Relaxed structures from a DFT study of an O vacancy holding one H in amorphous Ga-Zn oxide (Ga:Zn = 2:1)

They can include metastable forms and reference structures, such as a clean host or a free molecule. Learned potentials proposed many of the starting structures, and made any amorphous part.

A periodic cell (Ga48HO95Zn24, charge -1), relaxed in HSE06:
168
Lattice="12.8389 0 0 0 12.8389 0 0 0 12.8389" pbc="T T T"
O 1.435 4.023 0.047
Zn 9.238 7.846 0.135
O 11.222 10.729 0.227
Ga 12.436 4.016 0.258
Zn 4.451 8.206 0.279
O 11.859 2.215 0.384
O 0.681 12.515 0.399
O 5.238 12.264 0.542
O 4.691 6.308 0.621
O 5.854 9.545 0.695
O 6.876 4.603 0.797
Ga 10.109 1.432 0.871
Zn 2.761 2.813 0.895
Zn 3.4 11.269 0.916
O 9.268 12.536 0.964
O 7.627 7.593 1.244
Ga 7.268 2.853 1.312
O 3.14 9.203 1.317
Ga 12.817 0.992 1.436
Ga 11.891 6.647 1.446
O 10.731 8.054 1.484
O 9.053 2.74 1.632
Ga 1.389 8.777 1.743
O 11.668 4.83 1.772
Ga 11.303 9.798 1.796
Ga 7.327 5.958 2.003
O 1.408 1.896 2.076
O 3.973 3.785 2.143
Ga 4.287 5.615 2.241
O 0.689 7.078 2.223
Ga 6.983 9.066 2.155
O 11.242 0.836 2.429
O 0.199 10.082 2.408
O 7.451 10.865 2.357
Zn 5.822 11.929 2.486
Zn 10.095 4.063 2.656
Ga 9.007 11.782 2.657
O 8.952 5.643 2.792
O 3.909 11.457 2.838
O 6.495 2.389 2.939
O 10.236 10.516 3.084
O 5.903 5.868 3.15
Zn 3.883 9.463 3.162
O 3.175 6.458 3.375
O 5.65 8.921 3.511
Ga 4.863 2.992 3.573
Ga 1.421 5.977 3.558
Ga 1.924 2.394 3.716
O 8.795 0.38 3.837
O 2.119 9.1 3.821
O 3.614 1.633 3.892
O 1.409 4.191 3.949
O 8.19 8.363 3.944
Ga 10.491 1.286 4.079
Ga 0.96 10.537 4.095
Ga 9.142 6.792 4.211
O 5.794 12.833 4.184
Ga 7.157 1.199 4.318
O 10.116 3.044 4.292
Ga 3.677 12.622 4.307
O 1.732 12.177 4.378
O 10.788 7.491 4.603
Zn 10.476 9.489 4.773
Zn 5.091 6.004 4.908
Ga 6.76 8.822 4.975
O 4.911 4.037 5.072
O 0.687 6.559 5.178
O 12.366 10.29 5.22
O 1.196 2.042 5.321
O 11.424 0.488 5.393
Zn 2.183 7.886 5.385
Zn 0.491 0.293 5.64
Zn 8.834 3.629 5.614
O 8.562 5.643 5.565
O 7.313 2.358 5.705
Ga 0.695 3.776 5.712
H 12.016 3.928 5.735
Ga 11.78 6.616 5.941
O 6.794 10.297 6.036
O 3.722 6.85 6.091
O 6.369 7.324 6.064
O 3.97 12.141 6.132
O 9.768 10.476 6.23
Zn 10.676 12.046 6.505
Zn 5.74 3.266 6.607
O 1.746 9.274 6.586
Ga 12.832 9.602 6.856
Ga 5.411 11.175 6.869
O 1.853 4.275 7.036
Ga 7.881 6.593 6.978
O 11.871 8.067 7.198
Ga 3.115 5.588 7.259
Zn 4.953 7.943 7.281
Zn 8.312 10.046 7.32
O 1.221 0.066 7.415
O 8.867 8.079 7.366
O 9.562 3.61 7.452
Ga 3.031 0.063 7.562
Ga 10.893 4.922 7.644
O 4.582 9.735 7.624
O 4.369 4.415 7.909
O 3.821 1.612 8.028
Zn 2.697 9.799 8.069
O 5.982 12.349 8.161
Ga 10.44 7.875 8.325
O 12.805 10.603 8.343
O 6.535 3.023 8.408
Zn 2.85 3.168 8.444
O 10.871 12.298 8.381
O 7.503 5.641 8.458
O 12.355 4.254 8.575
O 2.22 6.528 8.573
Ga 8.36 3.004 8.708
Zn 5.584 1.364 8.799
O 4.882 6.985 8.966
O 2.809 11.639 9.036
Zn 5.8 4.865 9.089
Ga 0.787 5.476 9.121
O 10.207 6.176 9.079
O 7.816 10.525 9.148
Ga 0.89 12.158 9.133
O 8.404 1.252 9.408
Ga 10.073 0.512 9.621
Zn 0.093 2.564 9.62
O 10.393 9.235 9.586
Ga 11.356 10.86 9.561
O 11.089 2.019 9.799
Ga 6.558 11.749 9.823
O 1.743 3.977 9.918
O 2.598 9.116 9.893
O 12.662 6.774 10.036
Ga 3.287 7.407 9.997
O 1.102 0.954 10.059
Ga 8.505 5.912 10.115
O 7.781 7.811 10.125
O 8.801 3.999 10.245
Ga 8.663 9.414 10.322
Ga 6.048 7.427 10.362
O 5.764 0.641 10.597
Ga 3.469 10.605 10.553
O 0.016 11.279 10.652
O 10.156 11.857 10.737
O 5.304 10.712 10.78
O 6.464 5.637 10.886
Ga 10.192 3.05 11.022
Ga 11.28 6.07 11.057
O 4.649 8.079 11.247
O 2.384 6.481 11.331
Zn 7.685 1.1 11.379
O 11.486 4.241 11.487
Ga 2.494 4.655 11.509
O 9.571 6.466 11.629
Zn 0.791 7.614 11.617
O 7.575 11.854 11.616
Zn 1.874 0.408 11.744
O 4.196 4.044 11.703
O 9.445 1.695 11.982
O 2.689 11.392 11.985
O 8.842 9.604 12.137
Ga 5.036 0.983 12.297
Ga 5.534 5.04 12.382
Ga 0.158 10.905 12.436
Ga 6.186 10.944 12.449
Ga 9.511 11.352 12.368
O 3.319 1.417 12.559
O 12.379 6.396 12.563
O 6.526 1.955 12.773
O 0.715 9.142 12.802

A periodic cell (Ga48HO95Zn24, charge +1), relaxed in r2SCAN:
168
Lattice="12.8389 0 0 0 12.8389 0 0 0 12.8389" pbc="T T T"
O 11.292 10.694 0.073
Zn 9.288 7.919 0.175
Zn 4.346 8.158 0.247
O 11.852 2.309 0.287
Ga 12.46 4.19 0.296
O 0.583 12.556 0.259
O 4.697 6.261 0.512
O 5.778 9.516 0.508
O 5.204 12.291 0.497
O 6.914 4.629 0.732
Ga 10.119 1.496 0.827
O 9.284 12.599 0.813
Zn 2.748 2.812 0.919
Zn 3.436 11.211 0.915
Ga 12.784 1.041 1.344
Ga 7.257 2.876 1.305
O 7.719 7.66 1.348
O 3.197 9.202 1.368
O 10.786 8.105 1.453
O 9.047 2.769 1.603
Ga 11.345 9.854 1.715
Ga 1.424 8.832 1.781
O 11.726 4.748 1.908
Ga 11.837 6.632 1.916
Ga 6.901 9.184 1.924
O 1.413 1.861 2.025
Ga 7.397 5.964 1.974
O 4.001 3.765 2.094
Ga 4.435 5.571 2.167
O 0.825 7.101 2.193
O 7.376 10.962 2.203
O 11.231 0.88 2.367
O 0.22 10.136 2.396
Ga 8.942 11.889 2.497
Zn 5.783 12.074 2.48
Zn 10.136 3.998 2.698
O 8.951 5.569 2.816
O 3.91 11.476 2.841
O 6.444 2.39 2.906
O 10.188 10.638 2.9
O 6.007 5.791 3.13
Zn 3.998 9.459 3.201
O 3.454 6.581 3.301
O 5.832 8.899 3.445
Ga 1.716 6.109 3.501
Ga 4.794 2.948 3.576
O 8.763 0.435 3.727
Ga 1.795 2.458 3.684
O 1.534 4.309 3.848
O 11.241 6.772 3.898
O 2.201 9.233 3.863
O 3.461 1.666 3.988
Ga 10.512 1.214 4.081
Ga 0.866 10.539 4.144
O 5.749 0.083 4.196
Ga 9.416 6.721 4.175
Ga 7.16 1.249 4.306
O 10.211 2.989 4.33
O 8.681 8.424 4.336
Ga 3.563 12.626 4.3
O 1.622 12.207 4.407
Zn 10.13 9.893 4.686
Zn 5.079 6.02 4.833
Ga 6.954 8.786 4.919
O 4.863 4.042 5.044
O 0.639 2.243 5.071
O 1.063 6.744 5.101
O 12.16 10.027 5.074
O 11.388 0.305 5.364
Ga 12.139 6.17 5.441
Ga 0.442 4.045 5.456
Zn 2.407 8.111 5.451
Zn 0.439 0.409 5.619
Zn 8.909 3.677 5.554
O 7.354 2.442 5.678
O 8.978 5.701 5.693
O 6.478 7.283 5.983
O 6.739 10.237 6.006
O 3.765 6.843 6.085
O 3.879 12.103 6.098
O 9.511 10.872 6.17
Zn 5.744 3.297 6.545
Ga 12.58 9.047 6.572
O 1.512 9.364 6.597
Zn 10.88 11.952 6.725
O 11.711 7.396 6.791
Ga 5.335 11.119 6.794
O 1.659 4.214 6.937
Ga 8.023 6.682 6.95
Ga 2.945 5.563 7.125
Zn 5.052 7.911 7.22
Zn 8.254 10.11 7.322
O 1.124 0.035 7.394
O 9.564 3.382 7.4
O 8.899 8.22 7.426
O 4.428 9.665 7.462
Ga 2.956 12.815 7.557
H 12.788 4.263 7.759
O 4.232 4.411 7.843
O 3.664 1.575 8.01
O 11.645 9.627 8.026
Zn 2.571 9.826 8.027
O 5.855 12.323 8.104
Zn 2.71 3.16 8.289
Ga 10.555 8.017 8.281
O 6.478 2.973 8.381
Ga 10.388 4.618 8.424
O 7.507 5.658 8.371
O 2.106 6.59 8.445
O 12.263 4.632 8.496
O 11.514 12.318 8.536
Ga 8.284 2.759 8.588
Zn 5.408 1.354 8.751
Zn 5.743 4.918 8.927
O 4.846 6.963 8.912
O 10.086 6.304 9.037
O 2.673 11.635 9.026
Ga 0.666 12.384 9.149
O 7.78 10.531 9.153
O 8.59 1.097 9.32
Ga 0.795 5.735 9.418
Ga 10.326 0.501 9.613
Ga 11.319 10.565 9.623
O 11.254 2.097 9.773
O 2.525 9.115 9.831
Ga 6.506 11.764 9.753
O 1.603 3.985 9.875
O 9.111 4.024 9.909
Ga 3.206 7.414 9.874
O 10.288 9.011 9.961
Zn 0.228 2.605 10.117
Ga 8.406 6.034 10.093
O 1.132 0.951 10.225
O 12.482 6.933 10.205
O 7.641 7.843 10.162
Ga 5.93 7.402 10.364
Ga 8.548 9.413 10.389
O 0.121 11.01 10.402
O 5.798 0.692 10.531
Ga 3.374 10.61 10.511
O 10.201 11.8 10.638
O 5.217 10.744 10.723
O 6.512 5.599 10.791
Ga 10.281 3.063 11.038
O 2.144 6.361 11.067
O 4.478 7.978 11.219
Zn 7.729 1.037 11.337
Ga 11.2 6.184 11.316
O 11.565 4.309 11.399
O 4.257 4.064 11.49
Ga 2.535 4.579 11.457
O 7.553 11.868 11.531
O 9.44 6.432 11.693
Zn 1.979 0.387 11.848
Zn 0.718 7.545 11.841
O 9.455 1.732 11.901
O 2.588 11.309 12.016
O 8.717 9.656 12.234
Ga 5.08 1.035 12.251
Ga 5.586 4.996 12.293
Ga 0.271 10.883 12.297
Ga 9.565 11.333 12.311
Ga 6.156 10.991 12.372
O 3.37 1.499 12.516
O 6.581 1.98 12.717
O 1.46 3.995 12.825
O 12.315 6.306 12.826
O 0.788 9.149 12.819

A periodic cell (Ga48HO95Zn24, charge +1), relaxed in HSE06:
168
Lattice="12.8389 0 0 0 12.8389 0 0 0 12.8389" pbc="T T T"
O 11.307 10.688 0.078
Zn 9.284 7.919 0.178
Zn 4.36 8.159 0.249
O 11.853 2.302 0.297
Ga 12.458 4.18 0.305
O 0.583 12.552 0.26
O 4.708 6.262 0.526
O 5.789 9.52 0.507
O 5.198 12.287 0.496
O 6.907 4.629 0.733
Ga 10.121 1.495 0.823
O 9.3 12.59 0.802
Zn 2.744 2.805 0.917
Zn 3.438 11.212 0.913
Ga 12.786 1.035 1.345
Ga 7.258 2.879 1.3
O 7.72 7.664 1.361
O 10.796 8.104 1.449
O 3.196 9.206 1.366
O 9.046 2.765 1.593
Ga 11.353 9.848 1.717
Ga 1.427 8.83 1.775
O 11.718 4.753 1.9
Ga 11.84 6.632 1.918
Ga 6.903 9.191 1.925
O 1.406 1.86 2.032
Ga 7.386 5.968 1.975
O 3.999 3.758 2.101
Ga 4.433 5.558 2.167
O 0.826 7.103 2.192
O 7.383 10.966 2.2
O 11.232 0.871 2.36
O 0.225 10.125 2.397
Ga 8.95 11.887 2.483
Zn 5.786 12.07 2.489
Zn 10.124 4.007 2.687
O 8.931 5.571 2.824
O 3.912 11.485 2.849
O 6.45 2.394 2.9
O 10.188 10.632 2.892
O 5.998 5.795 3.127
Zn 3.997 9.474 3.196
O 3.446 6.553 3.302
O 5.838 8.916 3.445
Ga 1.709 6.103 3.497
Ga 4.799 2.935 3.571
O 8.773 0.432 3.71
Ga 1.798 2.463 3.684
O 1.524 4.306 3.842
O 11.229 6.757 3.894
O 2.207 9.233 3.869
O 3.459 1.662 3.98
Ga 10.515 1.215 4.067
Ga 0.869 10.529 4.141
O 5.76 0.101 4.191
Ga 9.408 6.722 4.176
Ga 7.176 1.25 4.29
O 10.224 2.987 4.313
O 8.679 8.422 4.347
Ga 3.55 12.628 4.303
O 1.621 12.195 4.414
Zn 10.13 9.907 4.689
Zn 5.062 6.005 4.831
Ga 6.952 8.79 4.92
O 4.884 4.021 5.04
O 0.669 2.249 5.087
O 1.05 6.739 5.086
O 12.168 10.022 5.069
O 11.389 0.325 5.361
Ga 12.131 6.174 5.438
Ga 0.456 4.048 5.462
Zn 2.388 8.1 5.453
Zn 0.442 0.416 5.619
Zn 8.941 3.675 5.554
O 7.387 2.433 5.66
O 8.971 5.707 5.693
O 6.476 7.29 5.981
O 6.731 10.242 6.003
O 3.756 6.833 6.089
O 3.884 12.127 6.1
O 9.513 10.883 6.176
Zn 5.789 3.277 6.522
Ga 12.571 9.051 6.572
O 1.5 9.338 6.614
Zn 10.855 11.995 6.724
O 11.695 7.406 6.777
Ga 5.331 11.126 6.791
O 1.661 4.228 6.947
Ga 8.019 6.689 6.944
Ga 2.951 5.569 7.149
Zn 5.042 7.91 7.213
Zn 8.245 10.12 7.317
O 1.124 0.029 7.398
O 9.572 3.391 7.407
O 8.887 8.227 7.422
O 4.419 9.669 7.427
Ga 2.952 12.818 7.563
H 12.783 4.281 7.755
O 4.233 4.418 7.857
O 3.657 1.567 8.04
O 11.643 9.624 8.025
Zn 2.576 9.822 8.024
O 5.852 12.316 8.111
Zn 2.721 3.167 8.283
Ga 10.541 8.028 8.267
O 6.493 2.965 8.364
Ga 10.391 4.629 8.423
O 7.503 5.676 8.373
O 12.262 4.635 8.497
O 2.108 6.587 8.464
O 11.504 12.322 8.54
Ga 8.297 2.76 8.587
Zn 5.412 1.351 8.759
Zn 5.754 4.913 8.922
O 4.84 6.975 8.912
O 10.075 6.314 9.014
O 2.666 11.631 9.021
Ga 0.662 12.384 9.147
O 7.768 10.527 9.155
O 8.603 1.107 9.322
Ga 0.796 5.731 9.423
Ga 10.329 0.503 9.626
Ga 11.317 10.568 9.614
O 11.255 2.095 9.785
O 2.541 9.116 9.83
Ga 6.496 11.755 9.758
O 1.596 3.99 9.885
O 9.12 4.03 9.9
Ga 3.208 7.415 9.886
O 10.277 9.025 9.942
Zn 0.231 2.599 10.121
Ga 8.412 6.053 10.082
O 1.125 0.943 10.222
O 12.477 6.908 10.219
O 7.636 7.846 10.178
Ga 5.929 7.392 10.356
Ga 8.544 9.417 10.386
O 0.113 11.013 10.398
O 5.797 0.689 10.538
Ga 3.362 10.618 10.507
O 10.204 11.8 10.64
O 5.201 10.75 10.727
O 6.506 5.597 10.789
Ga 10.272 3.064 11.033
O 2.149 6.364 11.076
O 4.487 7.962 11.222
Zn 7.732 1.02 11.349
Ga 11.202 6.17 11.336
O 11.548 4.303 11.424
O 4.245 4.072 11.522
Ga 2.526 4.585 11.463
O 7.539 11.855 11.523
O 9.445 6.439 11.68
Zn 1.978 0.385 11.845
Zn 0.712 7.536 11.847
O 9.455 1.736 11.901
O 2.58 11.307 12.012
O 8.736 9.658 12.225
Ga 5.081 1.031 12.253
Ga 5.583 5.007 12.294
Ga 0.279 10.881 12.293
Ga 9.592 11.321 12.312
Ga 6.144 10.994 12.369
O 3.374 1.49 12.518
O 6.582 1.964 12.728
O 1.453 3.991 12.825
O 12.316 6.301 12.833
O 0.795 9.15 12.816

A periodic cell (Ga48HO95Zn24, charge +1), relaxed in r2SCAN:
168
Lattice="12.8389 0 0 0 12.8389 0 0 0 12.8389" pbc="T T T"
O 1.457 4 -0.001
O 11.322 10.702 0.061
Zn 9.328 7.883 0.152
Zn 4.342 8.157 0.212
O 0.565 12.593 0.238
Ga 12.47 4.168 0.288
O 11.792 2.303 0.364
O 4.819 6.299 0.545
O 5.806 9.492 0.498
O 5.185 12.262 0.498
O 6.957 4.594 0.733
O 9.284 12.567 0.806
Ga 10.091 1.472 0.857
Zn 2.747 2.824 0.916
Zn 3.39 11.258 0.901
Ga 7.234 2.847 1.339
O 3.198 9.219 1.339
Ga 12.784 1.045 1.362
O 7.771 7.639 1.361
O 10.798 8.104 1.467
Ga 1.427 8.826 1.725
Ga 11.368 9.855 1.695
O 9.01 2.665 1.776
O 11.744 4.745 1.915
Ga 11.872 6.637 1.884
Ga 6.909 9.151 1.913
Ga 7.382 5.953 1.964
O 1.373 1.918 2.06
O 3.978 3.793 2.114
Ga 4.437 5.593 2.171
O 0.845 7.103 2.188
O 7.36 10.935 2.223
O 11.229 0.824 2.396
O 0.242 10.128 2.386
Ga 8.921 11.845 2.478
Zn 5.753 12.044 2.472
Zn 10.117 4.025 2.574
O 8.921 5.52 2.84
O 3.872 11.491 2.833
O 6.39 2.378 2.926
O 10.211 10.643 2.892
O 6.015 5.773 3.143
Zn 4 9.46 3.174
O 3.468 6.615 3.304
O 5.832 8.879 3.433
Ga 1.731 6.138 3.525
Ga 4.749 2.973 3.601
O 8.738 0.405 3.727
Ga 1.748 2.515 3.722
O 1.575 4.354 3.945
O 11.24 6.739 3.901
O 2.228 9.248 3.888
O 3.415 1.69 4.025
Ga 10.489 1.026 4.075
Ga 0.882 10.535 4.137
O 5.729 0.048 4.196
Ga 9.417 6.711 4.157
Ga 7.113 1.231 4.296
O 8.682 8.408 4.318
Ga 3.535 12.639 4.301
O 10.277 2.943 4.375
O 1.597 12.226 4.404
Zn 10.132 9.856 4.665
H 11.093 3.201 4.841
Zn 5.095 6.032 4.841
Ga 6.953 8.783 4.91
O 0.561 2.311 5.107
O 4.878 4.055 5.068
O 1.044 6.814 5.089
O 12.168 10.039 5.08
O 11.381 0.317 5.44
Ga 12.157 6.164 5.445
Zn 2.438 8.126 5.473
Zn 0.449 0.449 5.626
Zn 8.765 3.734 5.63
O 7.344 2.433 5.652
Ga 0.564 4.108 5.655
O 8.967 5.691 5.675
O 6.5 7.288 5.993
O 6.737 10.231 5.999
O 3.806 6.874 6.102
O 9.489 10.877 6.113
O 3.877 12.113 6.098
Zn 5.709 3.295 6.592
Ga 12.605 9.034 6.565
O 1.527 9.371 6.62
Zn 10.941 11.82 6.721
O 11.75 7.383 6.812
Ga 5.338 11.128 6.786
O 1.857 4.249 6.962
Ga 8.04 6.682 6.957
Ga 3.094 5.6 7.213
Zn 5.093 7.94 7.249
Zn 8.265 10.11 7.305
O 1.14 0.062 7.381
O 9.57 3.361 7.385
O 8.928 8.217 7.403
O 4.438 9.683 7.473
Ga 2.969 12.836 7.564
O 4.351 4.399 7.881
O 3.72 1.588 7.987
O 11.616 9.654 7.975
Zn 2.586 9.829 8.051
O 5.893 12.312 8.105
Ga 10.573 7.987 8.264
O 6.528 2.941 8.386
Zn 2.8 3.176 8.376
Ga 10.512 4.528 8.437
O 7.541 5.644 8.366
O 12.303 4.3 8.54
O 2.143 6.554 8.512
O 11.526 12.296 8.518
Ga 8.329 2.736 8.614
Zn 5.452 1.333 8.758
O 4.852 6.958 8.917
Zn 5.828 4.879 8.983
O 10.139 6.253 8.985
O 2.67 11.659 9.03
Ga 0.709 5.558 9.146
O 7.792 10.491 9.149
Ga 0.654 12.422 9.132
O 8.563 1.052 9.336
Ga 10.296 0.436 9.574
Ga 11.351 10.536 9.616
Zn 0.163 2.706 9.748
O 11.191 2.004 9.827
Ga 6.527 11.741 9.756
O 1.713 4.024 9.871
O 9.139 3.998 9.907
Ga 3.22 7.416 9.934
O 2.526 9.12 9.851
O 10.34 8.964 9.951
O 1.091 1.05 10.136
Ga 8.477 5.998 10.062
O 7.693 7.798 10.135
O 12.6 6.789 10.163
Ga 5.972 7.379 10.35
Ga 8.589 9.373 10.372
O 0.136 11.032 10.385
Ga 3.354 10.63 10.519
O 5.795 0.696 10.553
O 10.187 11.744 10.61
O 5.192 10.786 10.725
O 6.525 5.569 10.799
Ga 10.283 3.023 11.068
O 4.57 8.069 11.191
Ga 11.263 6.139 11.269
O 2.364 6.454 11.3
Zn 7.705 1.019 11.361
O 11.549 4.271 11.443
Ga 2.532 4.631 11.474
O 7.551 11.841 11.528
O 4.237 4.015 11.626
O 9.501 6.417 11.658
Zn 1.899 0.472 11.776
Zn 0.783 7.487 11.804
O 9.353 1.813 11.997
O 2.52 11.338 12.002
O 8.755 9.621 12.216
Ga 5.048 1.022 12.263
Ga 5.601 4.978 12.311
Ga 0.324 10.889 12.279
Ga 9.587 11.301 12.3
Ga 6.14 10.974 12.365
O 3.334 1.436 12.574
O 6.555 1.933 12.774
O 12.328 6.304 12.816
O 0.773 9.126 12.785

A periodic cell (Ga48HO95Zn24, charge +1), relaxed in HSE06:
168
Lattice="12.8389 0 0 0 12.8389 0 0 0 12.8389" pbc="T T T"
O 11.338 10.696 0.07
Zn 9.324 7.886 0.156
Zn 4.359 8.157 0.215
O 0.565 12.59 0.239
Ga 12.469 4.158 0.294
O 11.793 2.298 0.371
O 5.812 9.502 0.502
O 5.176 12.262 0.498
O 4.819 6.295 0.554
O 6.947 4.596 0.736
O 9.301 12.562 0.797
Ga 10.092 1.475 0.852
Zn 2.74 2.817 0.915
Zn 3.391 11.256 0.901
Ga 7.234 2.851 1.334
O 3.197 9.22 1.34
Ga 12.784 1.04 1.361
O 7.767 7.646 1.37
O 10.809 8.103 1.464
Ga 1.429 8.821 1.714
Ga 11.376 9.851 1.702
O 9.01 2.67 1.762
O 11.733 4.749 1.903
Ga 11.876 6.636 1.883
Ga 6.911 9.161 1.916
Ga 7.371 5.959 1.964
O 1.367 1.912 2.065
O 3.978 3.783 2.115
Ga 4.435 5.578 2.17
O 0.846 7.103 2.188
O 7.368 10.943 2.218
O 11.229 0.822 2.39
O 0.25 10.115 2.387
Ga 8.93 11.848 2.468
Zn 5.756 12.044 2.481
Zn 10.103 4.041 2.566
O 8.905 5.529 2.844
O 3.876 11.499 2.841
O 6.397 2.382 2.922
O 10.21 10.641 2.886
O 6.006 5.781 3.137
Zn 3.998 9.474 3.172
O 3.461 6.586 3.304
O 5.841 8.899 3.435
Ga 1.725 6.129 3.521
Ga 4.753 2.96 3.594
O 8.748 0.409 3.714
Ga 1.749 2.515 3.721
O 1.563 4.349 3.937
O 11.229 6.719 3.897
O 2.238 9.249 3.903
O 3.414 1.685 4.016
Ga 10.493 1.036 4.062
Ga 0.888 10.523 4.135
O 5.74 0.067 4.193
Ga 9.411 6.714 4.16
Ga 7.125 1.237 4.288
O 8.682 8.409 4.331
Ga 3.526 12.639 4.305
O 10.293 2.95 4.364
O 1.597 12.213 4.411
Zn 10.134 9.873 4.67
H 11.112 3.211 4.815
Zn 5.076 6.02 4.836
Ga 6.954 8.787 4.912
O 0.579 2.313 5.113
O 4.891 4.04 5.056
O 1.035 6.802 5.077
O 12.177 10.03 5.071
O 11.381 0.337 5.43
Ga 12.15 6.168 5.442
Zn 2.417 8.113 5.479
Zn 0.452 0.452 5.626
O 7.363 2.437 5.638
Zn 8.793 3.731 5.632
Ga 0.576 4.108 5.658
O 8.956 5.696 5.674
O 6.498 7.297 5.992
O 6.73 10.234 5.999
O 3.798 6.865 6.106
O 9.491 10.886 6.123
O 3.883 12.132 6.102
Zn 5.728 3.288 6.578
Ga 12.593 9.042 6.566
O 1.512 9.342 6.641
Zn 10.905 11.877 6.726
O 11.732 7.395 6.793
Ga 5.335 11.133 6.787
O 1.868 4.253 6.962
Ga 8.035 6.688 6.952
Ga 3.101 5.6 7.229
Zn 5.083 7.938 7.243
Zn 8.256 10.114 7.304
O 1.14 0.055 7.384
O 9.578 3.368 7.392
O 8.916 8.22 7.405
O 4.43 9.685 7.445
Ga 2.966 12.837 7.57
O 4.363 4.4 7.88
O 3.717 1.576 8.015
O 11.613 9.648 7.979
Zn 2.591 9.825 8.048
O 5.892 12.303 8.113
Ga 10.563 7.995 8.253
O 6.542 2.934 8.377
Zn 2.813 3.181 8.37
Ga 10.517 4.536 8.439
O 7.54 5.662 8.37
O 2.147 6.54 8.527
O 11.514 12.3 8.524
Ga 8.341 2.736 8.614
O 12.303 4.303 8.553
Zn 5.46 1.327 8.766
O 4.846 6.965 8.916
Zn 5.842 4.866 8.983
O 10.133 6.259 8.964
O 2.662 11.653 9.024
Ga 0.65 12.42 9.13
Ga 0.714 5.551 9.16
O 7.782 10.487 9.154
O 8.576 1.061 9.339
Ga 10.299 0.439 9.592
Ga 11.346 10.537 9.609
O 11.191 2.004 9.843
Zn 0.162 2.701 9.752
O 2.542 9.117 9.85
Ga 6.517 11.73 9.763
O 1.714 4.019 9.876
O 9.146 4.005 9.9
Ga 3.225 7.414 9.942
O 10.329 8.976 9.937
O 1.083 1.041 10.133
Ga 8.487 6.017 10.051
O 12.594 6.77 10.173
O 7.687 7.801 10.151
Ga 5.971 7.367 10.341
Ga 8.586 9.376 10.372
O 0.127 11.035 10.381
Ga 3.342 10.634 10.515
O 5.793 0.693 10.561
O 10.191 11.744 10.615
O 5.175 10.789 10.73
O 6.52 5.567 10.798
Ga 10.272 3.027 11.064
O 4.578 8.051 11.194
Ga 11.267 6.129 11.286
O 2.362 6.449 11.297
Zn 7.704 1.004 11.373
O 11.531 4.268 11.467
Ga 2.528 4.63 11.476
O 7.535 11.829 11.522
O 4.232 4.026 11.638
O 9.508 6.428 11.646
Zn 1.898 0.47 11.774
Zn 0.78 7.481 11.804
O 9.352 1.818 11.997
O 2.512 11.336 11.999
O 8.772 9.626 12.21
Ga 5.048 1.021 12.265
Ga 5.597 4.986 12.31
Ga 0.33 10.888 12.274
Ga 9.616 11.289 12.305
Ga 6.126 10.981 12.363
O 3.336 1.438 12.565
O 6.555 1.921 12.784
O 1.452 3.997 12.836
O 12.331 6.303 12.82
O 0.782 9.127 12.779
